Relaxed structures from a DFT study of atomic Cl adsorbed on Rh(211) precovered with 5.6 CO per nm²

They can include metastable forms and reference structures, such as a clean host or a free molecule. Learned potentials proposed many of the starting structures, and made any amorphous part.

A slab (C6ClO6Rh72), relaxed in rev-vdW-DF2 with the first 36 atoms held:
85
Lattice="10.4379 0 0 -2.0876 10.227 0 0 0 25" pbc="T T F"
Rh 9.394 0.852 6
Rh 7.307 2.557 6
Rh 5.219 4.261 6
Rh 3.131 5.966 6
Rh 1.044 7.67 6
Rh -1.044 9.375 6
Rh 3.479 0 6.778
Rh 1.392 1.704 6.778
Rh -0.696 3.409 6.778
Rh 7.654 5.114 6.778
Rh 5.567 6.818 6.778
Rh 3.479 8.523 6.778
Rh 5.915 0.852 7.556
Rh 3.827 2.557 7.556
Rh 1.74 4.261 7.556
Rh -0.348 5.966 7.556
Rh 8.002 7.67 7.556
Rh 5.915 9.375 7.556
Rh 0 0 8.334
Rh 8.35 1.704 8.334
Rh 6.263 3.409 8.334
Rh 4.175 5.114 8.334
Rh 2.088 6.818 8.334
Rh 0 8.523 8.334
Rh 2.436 0.852 9.112
Rh 0.348 2.557 9.112
Rh 8.698 4.261 9.112
Rh 6.611 5.966 9.112
Rh 4.523 7.67 9.112
Rh 2.436 9.375 9.112
Rh 6.959 0 9.89
Rh 4.871 1.704 9.89
Rh 2.783 3.409 9.89
Rh 0.696 5.114 9.89
Rh -1.392 6.818 9.89
Rh 6.959 8.523 9.89
Rh 5.205 4.245 10.641
Rh 3.121 5.954 10.64
Rh 1.035 7.659 10.64
Rh -1.058 9.355 10.638
Rh 9.385 0.846 10.656
Rh 7.293 2.538 10.653
Rh 1.371 1.69 11.405
Rh 9.733 3.391 11.421
Rh 7.642 5.095 11.397
Rh 5.544 6.807 11.422
Rh 3.477 8.495 11.426
Rh 1.379 10.212 11.401
Rh 5.921 0.85 12.225
Rh 3.827 2.557 12.183
Rh 1.741 4.269 12.204
Rh -0.344 5.962 12.193
Rh 8.005 7.669 12.202
Rh 5.922 9.392 12.194
Rh 6.252 3.432 12.99
Rh 4.177 5.109 12.991
Rh 2.08 6.815 12.995
Rh 0.013 8.542 12.999
Rh -2.077 10.196 12.995
Rh 8.314 1.667 13.105
Rh 2.422 0.844 13.689
Rh 6.625 5.921 13.682
Rh 4.487 7.627 13.737
Rh 2.383 9.353 13.677
Rh 0.343 2.506 13.759
Rh 8.67 4.267 13.752
Rh 2.79 3.402 14.531
Rh 0.707 5.146 14.537
Rh 6.982 8.463 14.486
Rh 4.755 10.179 14.547
Rh 4.878 1.761 14.562
Rh -1.307 6.897 14.576
C 9.01 2.513 14.857
C 4.391 3.324 15.765
C 0.294 6.646 15.814
C 8.54 8.424 15.771
O 8.855 2.323 16.019
C 1.619 4.11 16.024
Cl 5.126 8.263 16.023
C 5.996 1.04 16.052
O 4.832 3.916 16.671
O -1.579 9.032 16.716
O 0.774 7.151 16.752
O 6.129 1.086 17.21
O 1.492 3.951 17.174

A slab (C6ClO6Rh72), relaxed in rev-vdW-DF2 with the first 36 atoms held:
85
Lattice="10.4379 0 0 -2.0876 10.227 0 0 0 25" pbc="T T F"
Rh 9.394 0.852 6
Rh 7.307 2.557 6
Rh 5.219 4.261 6
Rh 3.131 5.966 6
Rh 1.044 7.67 6
Rh -1.044 9.375 6
Rh 3.479 0 6.778
Rh 1.392 1.704 6.778
Rh -0.696 3.409 6.778
Rh 7.654 5.114 6.778
Rh 5.567 6.818 6.778
Rh 3.479 8.523 6.778
Rh 5.915 0.852 7.556
Rh 3.827 2.557 7.556
Rh 1.74 4.261 7.556
Rh -0.348 5.966 7.556
Rh 8.002 7.67 7.556
Rh 5.915 9.375 7.556
Rh 0 0 8.334
Rh 8.35 1.704 8.334
Rh 6.263 3.409 8.334
Rh 4.175 5.114 8.334
Rh 2.088 6.818 8.334
Rh 0 8.523 8.334
Rh 2.436 0.852 9.112
Rh 0.348 2.557 9.112
Rh 8.698 4.261 9.112
Rh 6.611 5.966 9.112
Rh 4.523 7.67 9.112
Rh 2.436 9.375 9.112
Rh 6.959 0 9.89
Rh 4.871 1.704 9.89
Rh 2.783 3.409 9.89
Rh 0.696 5.114 9.89
Rh -1.392 6.818 9.89
Rh 6.959 8.523 9.89
Rh 9.384 0.841 10.648
Rh 7.298 2.55 10.65
Rh 5.212 4.245 10.646
Rh 3.119 5.956 10.643
Rh 1.039 7.665 10.639
Rh -1.057 9.36 10.645
Rh 1.384 1.684 11.443
Rh 9.723 3.396 11.424
Rh 7.654 5.098 11.423
Rh 5.563 6.796 11.405
Rh 3.45 8.519 11.438
Rh 1.38 10.211 11.416
Rh 5.921 0.864 12.192
Rh 3.825 2.564 12.192
Rh 1.732 4.27 12.204
Rh -0.353 5.958 12.195
Rh 8.006 7.666 12.206
Rh 5.925 9.373 12.185
Rh 8.346 1.69 12.999
Rh 6.243 3.399 13.009
Rh 4.176 5.134 12.995
Rh 2.092 6.808 12.998
Rh -0.019 8.508 12.979
Rh -2.081 10.224 13.008
Rh 2.39 0.843 13.733
Rh 0.33 2.525 13.693
Rh 6.57 5.943 13.692
Rh 4.519 7.652 13.692
Rh 2.437 9.318 13.728
Rh 8.654 4.204 13.855
Rh 4.88 1.756 14.502
Rh 2.804 3.463 14.547
Rh -1.38 6.833 14.545
Rh 4.893 10.181 14.457
Rh 0.707 5.146 14.553
Rh 6.952 8.525 14.564
C 8.34 3.756 15.623
Cl 3.557 0.017 15.721
C 4.463 3.371 15.68
C 0.203 6.657 15.808
C 6.34 9.98 15.839
C 1.729 4.241 16.061
C 7.928 7.576 16.055
O 4.989 3.892 16.586
O 8.165 3.498 16.73
O 8.731 0.27 16.844
O 0.622 7.184 16.763
O 1.666 4.16 17.225
O 7.842 7.448 17.214

A slab (C6ClO6Rh72), relaxed in rev-vdW-DF2 with the first 36 atoms held:
85
Lattice="10.4379 0 0 -2.0876 10.227 0 0 0 25" pbc="T T F"
Rh 9.394 0.852 6
Rh 7.307 2.557 6
Rh 5.219 4.261 6
Rh 3.131 5.966 6
Rh 1.044 7.67 6
Rh -1.044 9.375 6
Rh 3.479 0 6.778
Rh 1.392 1.704 6.778
Rh -0.696 3.409 6.778
Rh 7.654 5.114 6.778
Rh 5.567 6.818 6.778
Rh 3.479 8.523 6.778
Rh 5.915 0.852 7.556
Rh 3.827 2.557 7.556
Rh 1.74 4.261 7.556
Rh -0.348 5.966 7.556
Rh 8.002 7.67 7.556
Rh 5.915 9.375 7.556
Rh 0 0 8.334
Rh 8.35 1.704 8.334
Rh 6.263 3.409 8.334
Rh 4.175 5.114 8.334
Rh 2.088 6.818 8.334
Rh 0 8.523 8.334
Rh 2.436 0.852 9.112
Rh 0.348 2.557 9.112
Rh 8.698 4.261 9.112
Rh 6.611 5.966 9.112
Rh 4.523 7.67 9.112
Rh 2.436 9.375 9.112
Rh 6.959 0 9.89
Rh 4.871 1.704 9.89
Rh 2.783 3.409 9.89
Rh 0.696 5.114 9.89
Rh -1.392 6.818 9.89
Rh 6.959 8.523 9.89
Rh 9.382 0.836 10.637
Rh 3.12 5.947 10.639
Rh 1.033 7.665 10.644
Rh -1.05 9.367 10.645
Rh 7.297 2.547 10.651
Rh 5.215 4.246 10.655
Rh 1.385 1.682 11.41
Rh 9.724 3.39 11.404
Rh 7.643 5.1 11.414
Rh 5.553 6.802 11.403
Rh 3.462 8.504 11.405
Rh 1.383 10.217 11.419
Rh 5.913 0.863 12.209
Rh 3.828 2.566 12.234
Rh 1.743 4.253 12.18
Rh -0.335 5.975 12.185
Rh 8.011 7.672 12.199
Rh 5.912 9.375 12.183
Rh 10.422 0.021 12.987
Rh 8.368 1.69 12.984
Rh 4.169 5.127 12.989
Rh 2.105 6.798 12.987
Rh 6.247 3.379 13.099
Rh -0.024 8.497 13.083
Rh 0.331 2.539 13.698
Rh 4.516 7.66 13.696
Rh 2.393 0.847 13.779
Rh 8.724 4.241 13.759
Rh 6.572 5.961 13.761
Rh 2.44 9.32 13.755
Rh 0.65 5.119 14.441
Rh 9.012 6.785 14.502
Rh 6.965 8.546 14.549
Rh 6.993 0.01 14.55
Rh 4.867 1.643 14.585
Rh 2.786 3.413 14.562
C 0.649 9.287 14.847
C 6.936 4.218 14.857
C 6.543 10.111 15.758
C 3.497 2.131 15.972
O 6.771 4.029 16.018
C 8 7.649 16.021
O 0.497 9.063 16.003
C 5.998 0.898 16.086
Cl 2.066 4.956 16.248
O 9.106 0.458 16.656
O 3.171 1.868 17.063
O 8.044 7.548 17.184
O 6.059 0.902 17.25

A slab (C6ClO6Rh72), relaxed in rev-vdW-DF2 with the first 36 atoms held:
85
Lattice="10.4379 0 0 -2.0876 10.227 0 0 0 25" pbc="T T F"
Rh 9.394 0.852 6
Rh 7.307 2.557 6
Rh 5.219 4.261 6
Rh 3.131 5.966 6
Rh 1.044 7.67 6
Rh -1.044 9.375 6
Rh 3.479 0 6.778
Rh 1.392 1.704 6.778
Rh -0.696 3.409 6.778
Rh 7.654 5.114 6.778
Rh 5.567 6.818 6.778
Rh 3.479 8.523 6.778
Rh 5.915 0.852 7.556
Rh 3.827 2.557 7.556
Rh 1.74 4.261 7.556
Rh -0.348 5.966 7.556
Rh 8.002 7.67 7.556
Rh 5.915 9.375 7.556
Rh 0 0 8.334
Rh 8.35 1.704 8.334
Rh 6.263 3.409 8.334
Rh 4.175 5.114 8.334
Rh 2.088 6.818 8.334
Rh 0 8.523 8.334
Rh 2.436 0.852 9.112
Rh 0.348 2.557 9.112
Rh 8.698 4.261 9.112
Rh 6.611 5.966 9.112
Rh 4.523 7.67 9.112
Rh 2.436 9.375 9.112
Rh 6.959 0 9.89
Rh 4.871 1.704 9.89
Rh 2.783 3.409 9.89
Rh 0.696 5.114 9.89
Rh -1.392 6.818 9.89
Rh 6.959 8.523 9.89
Rh 9.381 0.842 10.644
Rh 7.293 2.539 10.647
Rh 5.206 4.245 10.65
Rh 3.122 5.949 10.646
Rh 1.03 7.657 10.64
Rh -1.054 9.36 10.642
Rh 1.379 1.691 11.409
Rh 9.718 3.406 11.441
Rh 7.646 5.102 11.415
Rh 5.568 6.794 11.444
Rh 3.471 8.503 11.408
Rh 1.38 10.217 11.407
Rh 5.915 0.85 12.187
Rh 3.829 2.562 12.207
Rh 1.744 4.263 12.204
Rh -0.342 5.973 12.201
Rh 8.008 7.676 12.199
Rh 5.917 9.382 12.206
Rh 0.001 0.004 12.993
Rh 8.357 1.698 13.005
Rh 6.253 3.399 12.983
Rh 4.164 5.107 13.011
Rh 2.093 6.829 12.99
Rh 0.002 8.522 12.999
Rh 2.399 0.815 13.697
Rh 0.329 2.525 13.691
Rh 8.705 4.217 13.729
Rh 6.564 5.951 13.726
Rh 4.49 7.643 13.696
Rh 2.423 9.347 13.687
Rh 4.865 1.666 14.527
Rh 6.966 8.546 14.529
Rh 6.934 0.001 14.553
Rh 2.737 3.367 14.563
Rh 0.757 5.158 14.552
Rh -1.305 6.928 14.613
Cl 7.644 5.094 15.703
C 0.44 6.83 15.658
C 8.57 8.559 15.743
C 6.358 1.429 15.878
C 3.519 2.119 15.966
C 5.769 9.194 16.03
C 1.965 4.485 16.052
O 1.001 7.444 16.479
O -1.447 9.18 16.638
O 6.721 1.906 16.88
O 3.288 1.78 17.061
O 2.101 4.669 17.197
O 5.646 9.005 17.176

A slab (C6ClO6Rh72), relaxed in rev-vdW-DF2 with the first 36 atoms held:
85
Lattice="10.4379 0 0 -2.0876 10.227 0 0 0 25" pbc="T T F"
Rh 9.394 0.852 6
Rh 7.307 2.557 6
Rh 5.219 4.261 6
Rh 3.131 5.966 6
Rh 1.044 7.67 6
Rh -1.044 9.375 6
Rh 3.479 0 6.778
Rh 1.392 1.704 6.778
Rh -0.696 3.409 6.778
Rh 7.654 5.114 6.778
Rh 5.567 6.818 6.778
Rh 3.479 8.523 6.778
Rh 5.915 0.852 7.556
Rh 3.827 2.557 7.556
Rh 1.74 4.261 7.556
Rh -0.348 5.966 7.556
Rh 8.002 7.67 7.556
Rh 5.915 9.375 7.556
Rh 0 0 8.334
Rh 8.35 1.704 8.334
Rh 6.263 3.409 8.334
Rh 4.175 5.114 8.334
Rh 2.088 6.818 8.334
Rh 0 8.523 8.334
Rh 2.436 0.852 9.112
Rh 0.348 2.557 9.112
Rh 8.698 4.261 9.112
Rh 6.611 5.966 9.112
Rh 4.523 7.67 9.112
Rh 2.436 9.375 9.112
Rh 6.959 0 9.89
Rh 4.871 1.704 9.89
Rh 2.783 3.409 9.89
Rh 0.696 5.114 9.89
Rh -1.392 6.818 9.89
Rh 6.959 8.523 9.89
Rh 7.295 2.542 10.645
Rh 5.212 4.252 10.642
Rh 3.125 5.95 10.64
Rh 1.031 7.654 10.637
Rh -1.062 9.363 10.65
Rh 9.384 0.838 10.658
Rh 1.381 1.695 11.416
Rh 9.733 3.388 11.409
Rh 7.648 5.103 11.411
Rh 5.561 6.809 11.412
Rh 3.462 8.511 11.407
Rh 1.381 10.215 11.401
Rh 5.922 0.858 12.204
Rh 3.83 2.563 12.183
Rh 1.737 4.273 12.228
Rh -0.349 5.963 12.19
Rh 8.018 7.674 12.216
Rh 5.916 9.383 12.193
Rh 8.325 1.718 13.002
Rh 6.278 3.417 12.998
Rh 4.183 5.125 12.995
Rh 2.094 6.817 12.99
Rh 0.016 8.512 12.973
Rh 8.336 10.203 13.094
Rh 2.46 0.824 13.75
Rh 8.699 4.226 13.696
Rh 6.581 5.914 13.745
Rh 4.474 7.65 13.678
Rh 2.405 9.345 13.696
Rh 0.317 2.564 13.773
Rh 4.877 1.716 14.527
Rh 2.853 3.428 14.537
Rh 9.013 6.803 14.506
Rh 6.855 8.473 14.529
Rh 0.725 5.122 14.572
Rh 4.847 10.179 14.581
C 0.67 0.804 14.846
C 7.254 6.776 15.625
C 4.377 3.184 15.85
C 5.603 0.529 15.995
O 0.555 0.592 16.008
C 1.6 3.941 15.999
C 6.069 9.518 16.072
Cl 0.169 6.75 16.207
O 6.976 6.336 16.684
O 4.786 3.65 16.837
O 5.321 0.269 17.099
O 1.376 3.715 17.123
O 6.229 9.642 17.219
